Relaxed surfaces of NO2F (Cc)

Miller indices refer to the conventional cell with roughly a = 8.3 Å, b = 4.8 Å, c = 5.9 Å, beta = 119.9°. A slab's termination, or an adsorbate's site, needn't be the most stable one. Unless it was free, the lattice is the bulk crystal's, which may come from another functional.

A (11-1) slab (6 F, 6 N and 12 O atoms), relaxed in r2SCAN+rVV10 with the first 8 atoms held:
24
Lattice="4.7667 0 0 0.1592 5.76 0 0 0 22.2629" pbc="T T F"
F 3.66 3.11 10.118
O 2.442 0.103 10.197
O 0.816 2.541 11.096
F 0.656 5.43 11.2
N 2.18 5.383 11.178
N 4.429 2.459 11.263
O 3.697 2.017 12.062
O 2.6 4.877 12.145
O 4.713 1.952 6.45
F 1.257 4.915 6.416
O 3.171 4.462 7.438
N 4.348 1.51 7.466
F 2.826 1.594 7.59
N 2.014 4.35 7.578
O 0.048 1.018 8.422
O 1.289 3.911 8.391
F 1.304 1.215 13.838
O 0.252 3.941 13.873
O 3.248 0.617 14.731
N 2.097 0.565 14.94
F 3.058 3.519 14.86
N 4.588 3.498 14.864
O 1.395 0.142 15.78
O 0.226 3.047 15.865

A (010) slab (10 F, 10 N and 20 O atoms), relaxed in r2SCAN+rVV10:
40
Lattice="5.9039 0 0 1.7753 7.1593 0 0 0 24.848" pbc="T T F"
O 5.761 0.156 6.44
O 1.457 2.867 6.993
F 6.068 4.676 7.013
N 5.886 0.001 7.591
N 0.911 3.582 7.742
O 2.186 6.347 8.317
F 5.33 1.188 8.369
O 3.741 3.724 8.834
O 6.693 3.685 8.903
F 2.324 1.17 9.332
O 5.173 6.376 9.342
N 3.843 3.582 9.991
N 2.949 0.002 10.083
O 4.283 2.791 10.731
F 3.229 4.757 10.743
O 2.845 0.142 11.24
O 5.793 0.15 11.206
F 6.176 4.751 11.724
O 1.341 2.793 11.753
N 0.001 0.003 12.362
N 0.889 3.583 12.486
F 5.288 1.172 13.124
O 2.229 6.373 13.095
O 3.732 3.721 13.608
O 6.681 3.73 13.642
F 2.341 1.177 14.105
O 5.171 6.371 14.117
N 3.837 3.582 14.765
N 2.955 0.002 14.857
O 4.286 2.797 15.506
F 3.212 4.749 15.516
O 5.806 0.106 15.945
O 2.853 0.144 16.014
O 1.298 2.767 16.531
F 6.218 4.768 16.479
N 0.023 0.002 17.106
N 6.774 3.58 17.257
F 5.181 1.096 17.835
O 2.344 6.447 17.855
O 6.649 3.735 18.408

A (11-2) slab (10 F, 10 N and 20 O atoms), relaxed in r2SCAN+rVV10 with the first 14 atoms held:
40
Lattice="4.7667 0 0 -2.2384 8.4842 0 0 0 25.4445" pbc="T T F"
N 2.151 6.323 10.88
F 0.627 6.357 10.919
F 1.262 1.443 11.427
O 2.571 5.45 11.534
O 3.185 0.507 12.064
N 2.031 0.361 12.179
O 0.203 3.892 12.685
O -0.939 8.102 12.71
N -0.218 3.036 13.363
F 3.025 3.069 13.403
F 1.421 6.64 13.91
O 0.202 2.163 14.018
O -1.422 5.704 14.547
N 2.19 5.558 14.662
F 1.283 8.062 6.424
O -1.577 7.09 7.027
N 2.031 6.977 7.161
O 2.328 2.005 7.647
O 1.294 6.247 7.708
N 1.957 1.154 8.356
F 0.43 1.16 8.468
F -1.139 4.69 8.907
O 2.418 0.3 9.009
O 0.777 3.793 9.593
N -0.379 3.643 9.688
O 3.656 2.901 10.226
O 2.572 7.18 10.204
O 2.623 0.588 15.149
O 1.459 4.815 15.197
N -0.043 8.242 15.852
F -1.575 8.277 15.874
F 3.815 3.305 16.437
O 0.363 7.396 16.55
O 1.002 2.403 16.993
N -0.147 2.25 17.156
O 3.924 1.499 17.727
O 2.762 5.747 17.699
F 0.803 4.949 18.395
N 2.318 4.903 18.376
O 2.721 4.032 19.049

A (001) slab (6 F, 6 N and 12 O atoms), relaxed in r2SCAN+rVV10 with the first 8 atoms held:
24
Lattice="4.7667 0 0 -2.3976 4.1199 0 0 0 25.7823" pbc="T T F"
O 1.271 1.984 11.574
N 2.003 2.897 11.599
O -1.61 3.082 11.595
F 3.631 0.093 11.651
O 2.572 1.289 14.132
F 0.627 0.2 14.208
N 2.151 0.197 14.156
O 0.174 3.226 14.152
O 2.991 0.425 6.431
N 1.833 0.259 6.479
F 1.088 1.588 6.517
O -1.311 3.478 6.499
O 0.022 0.591 9.042
N -0.401 1.681 9.045
O 0.016 2.774 9.031
F 2.84 1.679 9.076
O 3.828 0.497 16.684
N -0.211 1.413 16.715
O 0.943 1.603 16.722
F -0.985 2.726 16.758
O -1.989 3.944 19.223
O 2.743 1.763 19.309
F 0.822 2.887 19.349
N 2.337 2.86 19.282

A (10-1) slab (8 F, 8 N and 16 O atoms), relaxed in r2SCAN+rVV10 with the first 16 atoms held:
32
Lattice="4.7525 0 0 0 7.3761 0 0 0 23.022" pbc="T T F"
F 0.486 1.278 9.325
F 1.891 4.966 9.325
O 2.4 2.155 10.063
O 4.729 5.843 10.063
N 1.243 2.267 10.205
N 1.133 5.955 10.205
O 0.507 2.924 10.832
O 1.869 6.612 10.832
F 4.267 0.568 12.19
F 2.862 4.256 12.19
O 2.353 1.445 12.928
O 0.023 5.133 12.928
N 3.509 1.557 13.07
N 3.619 5.245 13.07
O 4.246 2.214 13.697
O 2.883 5.902 13.697
F 4.286 2.024 6.45
F 2.843 5.712 6.45
O 2.337 2.837 7.125
O 0.039 6.525 7.125
N 3.488 2.963 7.304
N 3.641 6.651 7.304
O 4.183 3.627 7.979
O 2.946 7.315 7.979
F 1.889 3.551 15.133
F 0.488 7.24 15.133
O 2.393 0.782 15.809
O 4.735 4.47 15.809
N 1.237 0.851 15.982
N 1.139 4.539 15.982
O 0.507 1.48 16.652
O 1.87 5.168 16.652

A (111) slab (8 F, 8 N and 16 O atoms), relaxed in r2SCAN+rVV10 with the first 16 atoms held:
32
Lattice="4.7667 0 0 0.1876 7.5767 0 0 0 22.8644" pbc="T T F"
F 1.103 6.687 9.241
O 2.254 2.942 9.384
O 3.026 7.484 10.045
F 0.309 3.798 10.063
N 1.833 3.765 10.103
N 1.684 0.047 10.168
O 0.952 0.704 10.802
O 2.253 4.567 10.842
F 3.313 2.15 12.022
O 4.652 5.982 12.165
O 0.469 2.947 12.826
F 2.706 6.837 12.844
N 4.082 3.086 12.949
N 4.231 6.804 12.884
O 4.463 0.03 13.623
O 3.35 3.743 13.583
F 3.414 3.618 6.518
O 4.823 7.558 6.522
O 0.595 4.468 7.157
F 2.692 0.737 7.288
N 4.199 0.744 7.298
N 4.212 4.583 7.347
O 3.515 5.255 8.012
O 4.619 1.507 8.083
F 0.956 5.188 14.793
O 2.121 1.471 14.99
O 2.856 5.975 15.638
F 0.188 2.316 15.697
N 1.699 2.288 15.716
N 1.696 6.11 15.727
O 0.954 6.769 16.353
O 2.13 3.086 16.458

A (110) slab (6 F, 6 N and 12 O atoms), relaxed in r2SCAN+rVV10 with the first 10 atoms held:
24
Lattice="4.7667 0 0 -2.21 5.3215 0 0 0 24.8375" pbc="T T F"
O -0.115 2.223 10.419
O 1.14 4.895 10.458
F 2.706 2.597 11.445
N -0.536 2.548 11.462
F 0.944 0.169 12.255
O -0.116 2.846 12.512
O 2.867 0.428 13.356
N 1.713 0.483 13.534
O 0.981 0.711 14.418
O 2.282 3.361 14.379
O 2.144 1.186 6.444
F 0.244 1.532 7.549
N 1.755 1.457 7.512
F 1.061 4.333 8.312
O 2.215 1.682 8.568
O -1.767 4.598 9.358
N 1.847 4.655 9.551
N 1.888 3.702 15.423
F 0.359 3.724 15.462
F 3.436 1.377 16.23
O 2.331 4.032 16.456
O 0.617 1.432 17.303
N -0.515 1.686 17.461
O 3.578 2.112 18.322

A (100) slab (6 F, 6 N and 12 O atoms), relaxed in r2SCAN+rVV10 with the first 8 atoms held:
24
Lattice="4.7525 0 0 0 5.9039 0 0 0 22.0396" pbc="T T F"
F 0.486 1.503 10.04
F 4.267 4.455 10.04
O 2.4 0.998 11.068
O 2.353 3.95 11.068
N 1.243 0.887 11.211
N 3.509 3.839 11.211
O 0.507 0.437 12
O 4.246 3.389 12
F 1.924 0.53 6.452
F 2.829 3.482 6.452
O 0 0.105 7.447
O 0 3.057 7.447
N 3.594 2.931 7.591
N 1.158 5.883 7.591
O 2.889 2.478 8.417
O 1.863 5.43 8.417
F 1.956 2.334 13.685
F 2.797 5.286 13.685
O 0.019 1.95 14.686
O 4.733 4.902 14.686
N 1.173 1.787 14.827
N 3.579 4.739 14.827
O 1.869 1.305 15.643
O 2.883 4.257 15.643

A (201) slab (10 F, 10 N and 20 O atoms), relaxed in r2SCAN+rVV10 with the first 14 atoms held:
40
Lattice="4.7525 0 0 2.3762 8.7353 0 0 0 25.1584" pbc="T T F"
O 4.776 8.238 10.82
N 3.619 8.078 10.905
F 4.267 3.077 11.299
O 2.883 7.344 11.44
O 2.353 2.195 12.03
N 3.509 2.035 12.115
F 5.238 5.77 12.508
O 4.246 1.301 12.65
O 2.4 4.888 13.24
N 5.996 4.728 13.325
F 4.267 8.463 13.718
O 5.259 3.994 13.86
O 2.353 7.58 14.449
N 3.509 7.421 14.534
F 1.809 1.052 6.436
N 1.085 0.016 7.243
O 4.675 0.164 7.192
F 2.827 3.736 7.657
O 4.208 8.007 7.759
O 4.747 2.875 8.341
N 3.587 2.721 8.44
F 1.887 6.413 8.89
O 2.872 1.977 9
O 4.726 5.54 9.583
N 5.887 5.391 9.673
F 0.49 0.384 10.113
O 1.857 4.648 10.227
F 2.834 2.402 14.968
O 4.242 6.686 15.078
O 4.751 1.521 15.662
N 3.591 1.367 15.754
F 1.94 5.041 16.187
O 2.867 0.626 16.302
O 4.757 4.207 16.874
N 1.161 4.04 16.981
F 2.774 7.723 17.436
O 1.865 3.296 17.554
O 4.731 6.907 18.078
N 3.579 6.724 18.202
O 2.893 5.965 18.78

A (31-2) slab (10 F, 10 N and 20 O atoms), relaxed in r2SCAN+rVV10 with the first 16 atoms held:
40
Lattice="5.7622 0 0 -2.0915 7.9699 0 0 0 23.8773" pbc="T T F"
O -0.947 7.925 10.39
N 2.449 5.837 10.476
O 0.171 2.821 10.834
F -0.316 4.998 10.838
O 2.562 4.737 10.856
O 1.987 6.843 10.856
F 3.21 1.777 11.285
N -0.321 3.634 11.519
O -0.815 3.692 12.577
N 2.58 1.604 12.663
O 2.694 0.504 13.043
F -0.185 0.765 13.025
O 2.118 2.61 13.043
O 3.973 6.558 13.021
F 1.25 5.514 13.472
N 3.481 7.37 13.706
O 2.025 3.389 6.397
F 1.509 5.533 6.536
F 4.992 2.273 6.863
N 1.532 4.169 7.12
N 4.436 2.122 8.232
O 1.051 4.149 8.194
O 4.557 1.025 8.636
O 3.989 3.131 8.637
O -0.028 7.138 8.572
F 1.672 1.352 8.743
F 3.074 6.009 9.127
N -0.471 7.923 9.314
N 0.638 5.333 14.817
O 2.993 7.427 14.772
O 4.054 2.366 15.177
O 0.741 4.227 15.2
O 0.177 6.333 15.225
F 3.631 4.547 15.319
F 1.332 1.37 15.649
N 3.604 3.157 15.909
O 3.137 3.168 16.988
N 0.946 1.104 17.07
O 0.11 1.843 17.438
O 1.559 0.216 17.528

A (31-1) slab (10 F, 10 N and 20 O atoms), relaxed in r2SCAN+rVV10 with the first 15 atoms held:
40
Lattice="5.7622 0 0 -1.9741 7.3174 0 0 0 25.0725" pbc="T T F"
N -0.343 4.518 10.367
O -0.836 3.543 10.783
O 0.149 5.491 10.792
F 3.596 0.822 11.224
O 0.713 0.921 11.466
F 3.189 5.549 11.928
O 2.097 3.604 11.96
N 3.591 0.815 12.749
N 2.559 4.39 12.694
O 4.083 1.789 13.175
O 1.124 7.158 13.166
F -0.206 4.437 13.606
O 2.672 4.536 13.848
F 1.361 1.847 14.31
O -1.705 7.22 14.342
F 3.037 0.962 6.502
O 1.944 3.851 7.102
F 3.181 5.684 7.23
N 3.394 0.917 7.925
N 2.456 4.554 7.884
O 3.975 1.882 8.27
O 1.053 7.245 8.446
F -0.332 4.52 8.876
O 2.551 4.603 9.057
O 0.175 0.039 9.544
F 1.285 1.965 9.593
N 0.629 0.807 10.298
N 0.728 0.702 15.061
N -0.225 4.445 15.086
O -0.729 3.479 15.529
O 0.267 5.417 15.529
F 3.705 0.705 16.031
O 0.829 0.853 16.223
F 3.252 5.502 16.596
O 2.177 3.575 16.87
N 3.681 0.681 17.521
N 2.83 4.347 17.463
O 1.168 7.042 17.937
O 4.204 1.629 17.979
O 3.245 4.461 18.555

A (20-1) slab (6 F, 6 N and 12 O atoms), relaxed in r2SCAN+rVV10 with the first 10 atoms held:
24
Lattice="4.7525 0 0 -2.3762 5.2494 0 0 0 25.1456" pbc="T T F"
F 2.862 3.673 10.486
O -0.507 1.14 10.634
O 0.023 4.005 11.583
N -1.133 4.021 11.763
F 1.891 1.514 12.499
O -1.869 4.23 12.647
O -0.023 1.846 13.596
N 1.133 1.862 13.776
F 0.486 4.604 14.512
O 1.869 2.071 14.66
F 0.385 2.832 6.508
O 2.361 3.038 7.464
N 1.213 3.088 7.701
F 4.327 0.572 8.498
O 0.554 3.292 8.658
O 2.391 0.908 9.513
N 3.546 0.922 9.713
O 2.396 4.96 15.567
N 1.237 4.961 15.74
F -0.542 2.479 16.435
O 0.516 5.174 16.648
O 2.483 2.97 17.736
N 3.579 2.553 17.789
O -0.443 2.177 18.627
